Crystal record: Cs4SnPbSb4 (I222)

This crystal was modelled from Cs2SnSb2 (Ibam; itself a constructed crystal) by replacing 50% of the Sn by Pb in an ordered pattern.

We optimised the atoms and lattice with plane-wave HSE06 in our DFT code, keeping the symmetry. For comparison we relaxed it with r2SCAN (our DFT code), the machine-learned potential PET-OMAD-S and mBEEF (VASP).

Computing times, on virtual CPUs of a shared AMD EPYC server
Method | k-points | One run
HSE06 (our DFT code) | 3×3×3 | 86 s on 2 CPUs
r2SCAN (our DFT code) | 5×5×5 | 2.9 min on 1 CPU
mBEEF (VASP) | 5×5×5 | not given
LAK (VASP) | 5×5×5 | not given
DSH (our DFT code) | 3×3×3 | 1.9 min on 2 CPUs
PET-OMAD-S | n/a | under 1 s on 1 CPU
One run is the wall time to compute the 10-atom cell from scratch, at fixed geometry with those k-points, plus any analysis of its bands, orbitals and charges, which differs between methods. One run of DSH (our DFT code) leaves out the run for its permittivity. Semilocal runs correct the energies, forces and stresses of HSE06 (our DFT code) for a coarse k-mesh, and a single run's time leaves them out.

Spin-orbit coupling is left out of the properties listed below, though the crystal holds Pb and Sb. mBEEF is a meta-GGA that was fitted to molecules, solids and adsorption together. mBEEF typically makes a semiconductor's gap 0.5 eV too narrow.

The crystal is orthorhombic (I222). Its primitive cell in extended XYZ format, in Å:
10
Lattice="-4.089 7.8359 3.814 4.089 -7.8359 3.814 4.089 7.8359 -3.814" pbc="T T T"
Pb 0 0 5.721
Sn 0 0 1.907
Sb 1.433 1.619 3.758
Sb 2.656 6.217 -0.056
Sb -2.656 6.217 3.87
Sb 6.745 1.619 0.056
Cs 1.406 5.627 3.808
Cs 2.683 2.209 -0.006
Cs 1.406 10.045 0.006
Cs 2.683 -2.209 3.82

Band gap (eV): HSE06 gives 0.93, r2SCAN gives 0.53, mBEEF gives 0.71
Formation energy (eV/atom): HSE06 gives −0.410, r2SCAN gives −0.488, PET-OMAD-S gives −0.351, mBEEF gives −0.445
Volume per atom (Å³): HSE06 gives 48.88, r2SCAN gives 48.88, PET-OMAD-S gives 46.28, mBEEF gives 49.94
Harmonic-mean hole mass (m_e): r2SCAN gives 0.87

In HSE06 the gap is indirect. The hybrid DSH in our DFT code disagrees on the band gap, giving 1.25 eV. Local-orbital LDA in the program CP2K disagrees on the band gap, giving 0.23 eV.

At 0 K, HSE06 finds no imaginary vibration at the zone centre, though local-orbital LDA in the program CP2K finds almost no stiffness against one strain.